Relaxed structures from a DFT study of the reaction GaCH3(g) → GaCH3* (adsorption of a growth species) on clean GaAs(111)B-2×2

They can include metastable forms and reference structures, such as a clean host or a free molecule. Learned potentials proposed many of the starting structures, and made any amorphous part.

A slab (As48CGa37H21), relaxed in r2SCAN+rVV10 with the first 45 atoms held:
107
Lattice="13.834 0 0 6.917 11.9806 0 0 0 27.5" pbc="T T F"
H 3.171 0.087 6
H 5.406 1.204 6
H 12.173 2.704 6
H 10.088 4.08 6
H 12.323 5.197 6
H 5.256 6.697 6
H 17.005 8.073 6
H 5.406 9.191 6
H 12.173 10.691 6
As 4.611 0 6.51
As 11.528 3.994 6.51
As 4.611 7.987 6.51
H 11.528 0 7.4
H 1.153 1.997 7.4
H 8.07 1.997 7.4
H 4.611 3.994 7.4
H 8.07 5.99 7.4
H 14.987 5.99 7.4
H 11.528 7.987 7.4
H 8.07 9.984 7.4
H 14.987 9.984 7.4
Ga 4.611 0 8.97
Ga 11.528 0 8.97
Ga 1.153 1.997 8.97
Ga 8.07 1.997 8.97
Ga 4.611 3.994 8.97
Ga 11.528 3.994 8.97
Ga 8.07 5.99 8.97
Ga 14.987 5.99 8.97
Ga 4.611 7.987 8.97
Ga 11.528 7.987 8.97
Ga 8.07 9.984 8.97
Ga 14.987 9.984 8.97
As 0 0 9.785
As 6.917 0 9.785
As 3.458 1.997 9.785
As 10.375 1.997 9.785
As 6.917 3.994 9.785
As 13.834 3.994 9.785
As 3.459 5.99 9.785
As 10.376 5.99 9.785
As 6.917 7.987 9.785
As 13.834 7.987 9.785
As 10.376 9.984 9.785
As 17.293 9.984 9.785
Ga 13.784 0.019 12.196
Ga 3.494 2.042 12.235
Ga 10.43 1.988 12.221
Ga 6.883 3.98 12.189
Ga 3.487 5.976 12.231
Ga 10.44 6.019 12.235
Ga 13.795 7.979 12.205
Ga 10.394 9.972 12.213
Ga 17.327 9.993 12.219
Ga 13.81 3.988 12.296
Ga 6.902 7.97 12.257
Ga 13.794 11.979 12.257
As 2.297 0.019 12.841
As 9.233 4.002 12.841
As 16.135 7.991 12.889
As 9.223 0.011 13.018
As 5.77 2.006 13.127
As 16.136 4.012 13.13
As 5.778 5.957 13.083
As 9.229 7.987 13.074
As 5.783 9.993 13.071
As 12.66 9.97 13.08
As 12.677 1.971 13.19
As 12.709 5.999 13.179
Ga 2.306 0.036 15.199
Ga 9.252 4.012 15.199
Ga 16.157 8.018 15.267
Ga 9.318 0.004 15.488
Ga 5.708 5.815 15.545
Ga 12.555 9.848 15.541
Ga 19.554 10.068 15.523
Ga 5.673 2.161 15.608
Ga 9.411 7.991 15.574
Ga 12.584 1.834 15.716
Ga 2.484 4.064 15.659
Ga 12.652 6.18 15.689
As 4.623 7.951 16.105
As 14.948 9.979 16.092
As 4.522 0.012 16.189
As 1.193 1.941 16.237
As 8.119 2.089 16.159
As 11.458 4.001 16.244
As 8.126 5.922 16.182
As 8.129 10.071 16.159
As 15.087 6.162 16.407
As 18.343 11.821 16.686
As 4.638 4.011 16.768
As 11.515 8.027 16.765
As 1.595 1.216 18.541
As 8.487 2.732 18.492
As 10.631 3.985 18.547
As 8.474 5.221 18.506
As 18.132 7.779 18.49
As 14.954 9.613 18.478
As 8.503 10.709 18.492
As 10.66 11.944 18.51
As 15.682 7.202 18.628
Ga 17.386 10.161 18.794
H 10.627 0.257 20.274
C 18.006 11.25 20.306
H 19.091 11.365 20.27
H 17.732 10.76 21.243

A slab (As48CGa37H21), relaxed in r2SCAN+rVV10 with the first 45 atoms held:
107
Lattice="13.834 0 0 6.917 11.9806 0 0 0 27.5" pbc="T T F"
H 3.171 0.087 6
H 5.406 1.204 6
H 12.173 2.704 6
H 10.088 4.08 6
H 12.323 5.197 6
H 5.256 6.697 6
H 17.005 8.073 6
H 5.406 9.191 6
H 12.173 10.691 6
As 4.611 0 6.51
As 11.528 3.994 6.51
As 4.611 7.987 6.51
H 11.528 0 7.4
H 1.153 1.997 7.4
H 8.07 1.997 7.4
H 4.611 3.994 7.4
H 8.07 5.99 7.4
H 14.987 5.99 7.4
H 11.528 7.987 7.4
H 8.07 9.984 7.4
H 14.987 9.984 7.4
Ga 4.611 0 8.97
Ga 11.528 0 8.97
Ga 1.153 1.997 8.97
Ga 8.07 1.997 8.97
Ga 4.611 3.994 8.97
Ga 11.528 3.994 8.97
Ga 8.07 5.99 8.97
Ga 14.987 5.99 8.97
Ga 4.611 7.987 8.97
Ga 11.528 7.987 8.97
Ga 8.07 9.984 8.97
Ga 14.987 9.984 8.97
As 0 0 9.785
As 6.917 0 9.785
As 3.458 1.997 9.785
As 10.375 1.997 9.785
As 6.917 3.994 9.785
As 13.834 3.994 9.785
As 3.459 5.99 9.785
As 10.376 5.99 9.785
As 6.917 7.987 9.785
As 13.834 7.987 9.785
As 10.376 9.984 9.785
As 17.293 9.984 9.785
Ga 3.497 2.015 12.214
Ga 10.421 2.012 12.207
Ga 6.851 4.005 12.205
Ga 3.493 5.985 12.238
Ga 10.433 6.022 12.229
Ga 13.795 7.985 12.211
Ga 10.422 9.953 12.233
Ga 17.322 9.961 12.222
Ga 13.775 11.973 12.246
Ga 20.704 11.975 12.202
Ga 13.824 4.015 12.262
Ga 6.899 7.966 12.272
As 9.209 4.014 12.833
As 9.218 11.974 12.837
As 9.218 0.012 12.925
As 16.122 7.98 12.941
As 5.766 2.001 13.116
As 12.694 2 13.105
As 2.321 3.983 13.053
As 9.229 7.981 13.097
As 5.767 9.975 13.114
As 5.76 5.986 13.172
As 12.695 6.003 13.156
As 12.69 9.97 13.154
Ga 9.207 4.013 15.188
Ga 9.209 11.972 15.193
Ga 9.246 0.019 15.349
Ga 16.142 7.978 15.335
Ga 2.463 4.039 15.546
Ga 12.664 1.993 15.577
Ga 5.624 2.179 15.591
Ga 9.425 7.966 15.607
Ga 19.537 9.99 15.588
Ga 5.648 5.834 15.681
Ga 12.665 6.178 15.659
Ga 12.6 9.857 15.658
As 8.082 2.071 16.116
As 4.505 0.014 16.2
As 1.219 1.933 16.184
As 11.432 4.04 16.187
As 8.106 5.904 16.241
As 8.117 10.044 16.196
As 15.043 10.004 16.2
As 15.059 6.023 16.307
As 11.463 0.023 16.355
As 18.349 7.975 16.363
As 4.56 3.981 16.788
As 11.534 8 16.794
As 3.705 0.017 18.518
As 1.554 1.254 18.509
As 8.543 2.602 18.453
As 10.675 3.901 18.502
As 8.517 5.112 18.539
As 8.481 10.739 18.514
As 15.815 6.172 18.603
As 17.355 7.982 18.649
As 15.711 9.93 18.552
Ga 17.514 11.546 18.591
H 12.029 1.106 20.027
C 11.628 0.1 20.16
H 19.383 11.389 20.274
H 11.015 0.065 21.059

A slab (As48CGa37H21), relaxed in r2SCAN+rVV10 with the first 45 atoms held:
107
Lattice="13.834 0 0 6.917 11.9806 0 0 0 27.5" pbc="T T F"
H 3.171 0.087 6
H 5.406 1.204 6
H 12.173 2.704 6
H 10.088 4.08 6
H 12.323 5.197 6
H 5.256 6.697 6
H 17.005 8.073 6
H 5.406 9.191 6
H 12.173 10.691 6
As 4.611 0 6.51
As 11.528 3.994 6.51
As 4.611 7.987 6.51
H 11.528 0 7.4
H 1.153 1.997 7.4
H 8.07 1.997 7.4
H 4.611 3.994 7.4
H 8.07 5.99 7.4
H 14.987 5.99 7.4
H 11.528 7.987 7.4
H 8.07 9.984 7.4
H 14.987 9.984 7.4
Ga 4.611 0 8.97
Ga 11.528 0 8.97
Ga 1.153 1.997 8.97
Ga 8.07 1.997 8.97
Ga 4.611 3.994 8.97
Ga 11.528 3.994 8.97
Ga 8.07 5.99 8.97
Ga 14.987 5.99 8.97
Ga 4.611 7.987 8.97
Ga 11.528 7.987 8.97
Ga 8.07 9.984 8.97
Ga 14.987 9.984 8.97
As 0 0 9.785
As 6.917 0 9.785
As 3.458 1.997 9.785
As 10.375 1.997 9.785
As 6.917 3.994 9.785
As 13.834 3.994 9.785
As 3.459 5.99 9.785
As 10.376 5.99 9.785
As 6.917 7.987 9.785
As 13.834 7.987 9.785
As 10.376 9.984 9.785
As 17.293 9.984 9.785
Ga 3.517 2.026 12.23
Ga 10.384 2.01 12.223
Ga 6.883 3.992 12.212
Ga 13.825 4.03 12.247
Ga 3.498 5.975 12.214
Ga 10.409 6.003 12.238
Ga 13.771 7.988 12.208
Ga 10.417 9.945 12.229
Ga 17.326 10.007 12.226
Ga 20.729 11.96 12.183
Ga 6.875 0.009 12.272
Ga 6.907 7.968 12.263
As 16.126 7.99 12.837
As 9.238 11.978 12.834
As 9.215 4.008 12.943
As 12.703 1.993 12.982
As 9.216 0.012 13.06
As 2.312 4.001 13.064
As 5.756 5.98 13.105
As 9.229 7.979 13.106
As 5.776 9.982 13.106
As 12.682 9.979 13.149
As 5.779 2.013 13.172
As 12.681 5.999 13.157
Ga 2.33 0.006 15.189
Ga 16.136 8.006 15.192
Ga 9.212 3.999 15.337
Ga 12.686 1.969 15.392
Ga 9.255 0.053 15.549
Ga 2.535 4.026 15.559
Ga 5.724 5.833 15.579
Ga 9.394 7.909 15.629
Ga 12.563 9.822 15.641
Ga 19.603 10.003 15.579
Ga 5.689 2.176 15.681
Ga 12.611 6.125 15.662
As 1.217 1.952 16.12
As 4.517 0.015 16.248
As 11.512 3.939 16.216
As 15.053 6.076 16.194
As 18.356 7.964 16.188
As 15.019 9.919 16.196
As 8.159 10.045 16.182
As 8.063 5.915 16.313
As 11.566 0.039 16.36
As 8.109 2.082 16.355
As 4.614 4.036 16.789
As 11.523 7.969 16.797
As 3.628 0.048 18.545
As 1.454 1.289 18.456
As 15.457 6.772 18.513
As 17.606 8.012 18.512
As 15.448 9.259 18.514
As 8.414 10.769 18.499
Ga 11.588 1.015 18.598
As 8.608 2.936 18.649
As 11.106 3.39 18.567
As 7.803 5.17 18.606
H 18.917 10.873 19.952
C 18.486 11.847 20.177
H 17.449 11.709 20.494
H 12.121 0.335 20.993

A slab (As48CGa37H21), relaxed in r2SCAN+rVV10 with the first 45 atoms held:
107
Lattice="13.834 0 0 6.917 11.9806 0 0 0 27.5" pbc="T T F"
H 3.171 0.087 6
H 5.406 1.204 6
H 12.173 2.704 6
H 10.088 4.08 6
H 12.323 5.197 6
H 5.256 6.697 6
H 17.005 8.073 6
H 5.406 9.191 6
H 12.173 10.691 6
As 4.611 0 6.51
As 11.528 3.994 6.51
As 4.611 7.987 6.51
H 11.528 0 7.4
H 1.153 1.997 7.4
H 8.07 1.997 7.4
H 4.611 3.994 7.4
H 8.07 5.99 7.4
H 14.987 5.99 7.4
H 11.528 7.987 7.4
H 8.07 9.984 7.4
H 14.987 9.984 7.4
Ga 4.611 0 8.97
Ga 11.528 0 8.97
Ga 1.153 1.997 8.97
Ga 8.07 1.997 8.97
Ga 4.611 3.994 8.97
Ga 11.528 3.994 8.97
Ga 8.07 5.99 8.97
Ga 14.987 5.99 8.97
Ga 4.611 7.987 8.97
Ga 11.528 7.987 8.97
Ga 8.07 9.984 8.97
Ga 14.987 9.984 8.97
As 0 0 9.785
As 6.917 0 9.785
As 3.458 1.997 9.785
As 10.375 1.997 9.785
As 6.917 3.994 9.785
As 13.834 3.994 9.785
As 3.459 5.99 9.785
As 10.376 5.99 9.785
As 6.917 7.987 9.785
As 13.834 7.987 9.785
As 10.376 9.984 9.785
As 17.293 9.984 9.785
Ga 13.771 0.001 12.208
Ga 3.498 2.013 12.214
Ga 10.409 1.985 12.238
Ga 6.883 3.995 12.212
Ga 13.824 3.958 12.247
Ga 3.516 5.962 12.23
Ga 10.384 5.979 12.223
Ga 13.812 8.009 12.184
Ga 10.409 9.962 12.227
Ga 17.333 10.024 12.229
Ga 6.907 0.019 12.263
Ga 6.876 7.979 12.272
As 16.154 7.99 12.833
As 9.21 11.978 12.836
As 9.215 3.98 12.943
As 12.703 5.995 12.986
As 9.229 0.009 13.105
As 5.756 2.007 13.106
As 2.312 3.987 13.063
As 9.216 7.976 13.062
As 12.693 9.985 13.109
As 19.599 9.989 13.146
As 12.681 1.988 13.156
As 5.779 5.974 13.171
Ga 16.164 7.983 15.188
Ga 9.22 11.964 15.192
Ga 9.21 3.99 15.338
Ga 12.688 6.018 15.396
Ga 9.395 0.08 15.628
Ga 5.723 2.153 15.579
Ga 2.536 3.964 15.558
Ga 9.257 7.936 15.552
Ga 12.684 9.966 15.583
Ga 19.48 10.147 15.637
Ga 12.611 1.861 15.661
Ga 5.689 5.811 15.679
As 15.054 6.037 16.123
As 4.52 0.023 16.192
As 1.219 1.914 16.192
As 11.512 4.047 16.215
As 18.353 7.973 16.243
As 15.077 9.924 16.182
As 8.101 10.052 16.193
As 8.063 2.071 16.311
As 8.107 5.906 16.357
As 11.567 7.946 16.367
As 11.524 0.017 16.796
As 4.614 3.951 16.787
As 1.62 1.222 18.511
As 15.299 6.703 18.459
As 17.474 7.941 18.541
As 15.344 9.203 18.498
As 8.518 10.717 18.511
As 10.682 11.954 18.515
As 7.792 2.811 18.604
As 11.101 4.589 18.565
Ga 11.555 6.966 18.604
As 8.604 5.044 18.652
H 10.578 8.711 20.146
C 11.499 8.124 20.174
H 12.344 8.814 20.154
H 11.526 7.54 21.092
